Relaxed structures: P-3m1 SrMg2Sb2(0001) on Pm-3m BaSnO3(110)

5 cells of SrMg2Sb2(0001) on 4 of BaSnO3(110), with [1-100] along [001]; the film is strained by +1.0% and −1.0% in the plane and +0.1% along its normal. The learned potential PET-MAD placed the film on the substrate, for up to three pairs of terminations. DFT then relaxed up to 6 Å on each side of the interface, with the rest of the substrate held and the rest of the film rigid, and the same atoms of each slab alone.

The interface (28 Ba, 30 Mg, 84 O, 30 Sb, 28 Sn and 15 Sr atoms), relaxed in r2SCAN+rVV10:
215
Lattice="-8.2465 0 0 -4.1233 -11.6624 0 0 0 57.6" pbc="T T F"
O -10.307 -7.192 7.286
O -6.184 -7.192 7.286
O -6.184 -1.361 7.286
O -2.061 -1.361 7.286
Ba -8.245 -5.979 8.294
Ba -4.122 -5.979 8.294
Ba -8.245 -0.147 8.294
Ba -4.122 -0.147 8.294
O -8.245 -9.041 8.438
O -4.122 -9.041 8.438
O -8.245 -3.21 8.438
O -4.122 -3.21 8.438
Sn -10.307 -8.688 8.535
Sn -6.183 -8.688 8.535
Sn -6.183 -2.857 8.535
Sn -2.06 -2.857 8.535
O -10.308 -10.358 9.733
O -6.185 -10.358 9.733
O -6.185 -4.527 9.733
O -2.061 -4.527 9.733
O -10.312 -7.433 10.106
O -6.188 -7.433 10.106
O -6.188 -1.601 10.106
O -2.065 -1.601 10.106
O -8.247 -11.645 11.365
O -4.124 -11.645 11.365
Ba -8.249 -8.774 11.416
Ba -4.126 -8.774 11.416
Sn -10.309 -5.837 11.369
O -8.247 -5.814 11.365
Sn -6.185 -5.837 11.369
O -4.124 -5.814 11.365
Ba -8.249 -2.942 11.416
Ba -4.126 -2.942 11.416
Sn -6.185 -0.006 11.369
Sn -2.062 -0.006 11.369
O -10.308 -10.205 12.838
O -6.185 -10.205 12.838
O -10.308 -7.289 12.838
O -6.185 -7.289 12.838
O -6.185 -4.373 12.838
O -2.062 -4.373 12.838
O -6.185 -1.458 12.838
O -2.062 -1.458 12.838
Sn -10.308 -8.747 14.296
O -8.246 -8.747 14.296
Sn -6.185 -8.747 14.296
O -4.123 -8.747 14.296
Ba -8.247 -5.831 14.296
Ba -4.123 -5.831 14.296
O -8.247 -2.916 14.296
Sn -6.185 -2.916 14.296
O -4.123 -2.916 14.296
Sn -2.062 -2.916 14.296
Ba -4.123 0 14.296
Ba 0 0 14.296
O -10.308 -10.205 15.753
O -6.185 -10.205 15.753
O -10.308 -7.289 15.753
O -6.185 -7.289 15.753
O -6.185 -4.373 15.753
O -2.062 -4.373 15.753
O -6.185 -1.458 15.753
O -2.062 -1.458 15.753
Ba -8.246 -8.747 17.211
Ba -4.123 -8.747 17.211
O -8.247 -5.831 17.211
Sn -6.185 -5.831 17.211
O -4.123 -5.831 17.211
Sn -2.062 -5.831 17.211
Ba -8.247 -2.916 17.211
Ba -4.123 -2.916 17.211
Sn -6.185 0 17.211
O -4.123 0 17.211
Sn -2.062 0 17.211
O 0 0 17.211
O -10.308 -10.205 18.669
O -6.185 -10.205 18.669
O -10.308 -7.289 18.669
O -6.185 -7.289 18.669
O -6.185 -4.373 18.669
O -2.062 -4.373 18.669
O -6.185 -1.458 18.669
O -2.062 -1.458 18.669
Sn -10.308 -8.747 20.127
O -8.246 -8.747 20.127
Sn -6.185 -8.747 20.127
O -4.123 -8.747 20.127
Ba -8.247 -5.831 20.127
Ba -4.123 -5.831 20.127
O -8.247 -2.916 20.127
Sn -6.185 -2.916 20.127
O -4.123 -2.916 20.127
Sn -2.062 -2.916 20.127
Ba -4.123 0 20.127
Ba 0 0 20.127
O -10.308 -10.205 21.585
O -6.185 -10.205 21.585
O -10.308 -7.289 21.585
O -6.185 -7.289 21.585
O -6.185 -4.373 21.585
O -2.062 -4.373 21.585
O -6.185 -1.458 21.585
O -2.062 -1.458 21.585
Ba -8.22 -8.765 23.006
Ba -4.14 -8.757 22.995
Ba -8.266 -2.944 23.034
Ba -4.093 -2.938 23.039
Sn -6.182 -0.02 23.02
O -4.117 -11.639 23.053
Sn -10.301 -5.817 23.051
O -8.24 -5.807 23.052
Sn -6.183 -5.841 23.053
O -4.121 -5.828 23.071
O -4.121 -0.01 23.052
Sn -2.057 -0.01 23.059
O -6.21 -7.402 24.362
O -10.259 -7.32 24.432
O -2.014 -1.56 24.396
O -6.213 -1.544 24.39
O -10.283 -10.335 24.604
O -6.192 -10.331 24.642
O -2.058 -4.468 24.645
O -6.175 -4.536 24.691
O -4.12 -8.905 25.782
Sn -10.3 -8.738 25.824
O -8.22 -8.933 25.915
Sn -6.162 -8.689 25.923
O -4.111 -3.039 25.897
Sn -6.18 -2.889 25.894
O -8.244 -3.127 25.982
Sn -2.051 -2.795 26.01
Ba -8.21 -0.053 26.002
Ba -4.163 -0.064 26.018
Ba -8.285 -5.931 26.068
Ba -4.066 -5.892 26.057
O -6.172 -7.087 27.12
O -6.197 -1.444 27.224
O -2.065 -1.099 27.153
O -10.32 -7.555 27.368
Mg -10.241 -8.661 28.995
Mg -6.078 -6.996 29.041
Mg -2.057 -0.309 28.953
Mg -6.062 -1.933 29.076
Mg -1.858 -4.434 29.483
Sb -4.713 -9.408 29.644
Sb -4.654 -4.474 29.64
Sb -8.796 -11.247 29.816
Sb -8.68 -6.692 30.186
Sb -8.694 -2.197 30.198
Sr -11.464 -11.405 31.908
Sr -7.324 -9.159 31.912
Sr -3.293 -6.824 31.934
Sr -3.303 -2.07 31.949
Sr -7.253 -4.453 32.02
Sb -5.976 -11.449 33.977
Sb -10.099 -9.117 33.977
Sb -5.976 -6.784 33.977
Sb -1.852 -4.452 33.977
Sb -5.976 -2.119 33.977
Mg -8.711 -11.45 34.874
Mg -4.588 -9.117 34.874
Mg -8.711 -6.785 34.874
Mg -4.588 -4.452 34.874
Mg -8.711 -2.12 34.874
Mg -5.984 -11.451 36.877
Mg -10.107 -9.118 36.877
Mg -5.984 -6.786 36.877
Mg -1.861 -4.453 36.877
Mg -5.984 -2.121 36.877
Sb -8.721 -11.45 37.775
Sb -4.598 -9.118 37.775
Sb -8.721 -6.785 37.775
Sb -4.598 -4.453 37.775
Sb -8.721 -2.12 37.775
Sr -11.471 -11.451 39.792
Sr -7.348 -9.118 39.792
Sr -3.225 -6.786 39.792
Sr -7.348 -4.453 39.792
Sr -3.225 -2.121 39.792
Sb -5.976 -11.449 41.807
Sb -10.099 -9.117 41.807
Sb -5.976 -6.784 41.807
Sb -1.852 -4.452 41.807
Sb -5.976 -2.119 41.807
Mg -8.711 -11.45 42.704
Mg -4.588 -9.117 42.704
Mg -8.711 -6.785 42.704
Mg -4.588 -4.452 42.704
Mg -8.711 -2.12 42.704
Mg -5.984 -11.451 44.707
Mg -10.107 -9.118 44.707
Mg -5.984 -6.786 44.707
Mg -1.861 -4.453 44.707
Mg -5.984 -2.121 44.707
Sb -8.721 -11.45 45.605
Sb -4.598 -9.118 45.605
Sb -8.721 -6.785 45.605
Sb -4.598 -4.453 45.605
Sb -8.721 -2.12 45.605
Sr -11.46 -11.452 47.598
Sr -7.336 -9.119 47.598
Sr -3.213 -6.787 47.598
Sr -7.336 -4.455 47.598
Sr -3.213 -2.122 47.598
Sb -5.97 -11.452 49.704
Sb -10.093 -9.12 49.704
Sb -5.97 -6.787 49.704
Sb -1.847 -4.455 49.704
Sb -5.97 -2.122 49.704
Mg -8.704 -11.45 50.258
Mg -4.581 -9.117 50.258
Mg -8.704 -6.785 50.258
Mg -4.581 -4.452 50.258
Mg -8.704 -2.12 50.258

The strained slab of P-3m1 SrMg2Sb2(0001) alone (30 Mg, 30 Sb and 15 Sr atoms), relaxed in r2SCAN+rVV10:
75
Lattice="-8.2465 0 0 -4.1233 -11.6624 0 0 0 34.56" pbc="T T F"
Mg -5.896 -11.498 6.812
Mg -10.02 -9.166 6.811
Mg -5.896 -6.834 6.812
Mg -1.774 -4.502 6.812
Mg -5.897 -2.169 6.812
Sb -8.627 -11.498 7.372
Sb -4.504 -9.167 7.371
Sb -8.627 -6.836 7.373
Sb -4.504 -4.503 7.372
Sb -8.627 -2.169 7.372
Sr -11.379 -11.501 9.474
Sr -7.255 -9.17 9.476
Sr -3.131 -6.837 9.473
Sr -7.255 -4.504 9.476
Sr -3.132 -2.172 9.475
Sb -5.871 -11.502 11.467
Sb -9.995 -9.169 11.467
Sb -5.871 -6.837 11.467
Sb -1.748 -4.504 11.467
Sb -5.871 -2.172 11.467
Mg -8.607 -11.502 12.364
Mg -4.483 -9.169 12.364
Mg -8.607 -6.837 12.364
Mg -4.483 -4.504 12.364
Mg -8.607 -2.172 12.364
Mg -5.88 -11.503 14.368
Mg -10.003 -9.17 14.368
Mg -5.88 -6.838 14.368
Mg -1.757 -4.505 14.368
Mg -5.88 -2.173 14.368
Sb -8.617 -11.502 15.266
Sb -4.494 -9.17 15.266
Sb -8.617 -6.838 15.266
Sb -4.494 -4.505 15.266
Sb -8.617 -2.173 15.266
Sr -11.367 -11.503 17.282
Sr -7.244 -9.171 17.282
Sr -3.121 -6.838 17.282
Sr -7.244 -4.506 17.282
Sr -3.121 -2.173 17.282
Sb -5.871 -11.502 19.297
Sb -9.995 -9.169 19.297
Sb -5.871 -6.837 19.297
Sb -1.748 -4.504 19.297
Sb -5.871 -2.172 19.297
Mg -8.607 -11.502 20.194
Mg -4.483 -9.169 20.194
Mg -8.607 -6.837 20.194
Mg -4.483 -4.504 20.194
Mg -8.607 -2.172 20.194
Mg -5.88 -11.503 22.198
Mg -10.003 -9.17 22.198
Mg -5.88 -6.838 22.198
Mg -1.757 -4.505 22.198
Mg -5.88 -2.173 22.198
Sb -8.617 -11.502 23.096
Sb -4.494 -9.17 23.096
Sb -8.617 -6.838 23.096
Sb -4.494 -4.505 23.096
Sb -8.617 -2.173 23.096
Sr -11.355 -11.504 25.088
Sr -7.232 -9.172 25.088
Sr -3.109 -6.839 25.088
Sr -7.232 -4.507 25.088
Sr -3.109 -2.174 25.088
Sb -5.866 -11.504 27.195
Sb -9.989 -9.172 27.195
Sb -5.866 -6.839 27.195
Sb -1.742 -4.507 27.195
Sb -5.866 -2.174 27.195
Mg -8.6 -11.502 27.749
Mg -4.476 -9.169 27.749
Mg -8.6 -6.837 27.749
Mg -4.476 -4.504 27.749
Mg -8.6 -2.172 27.749
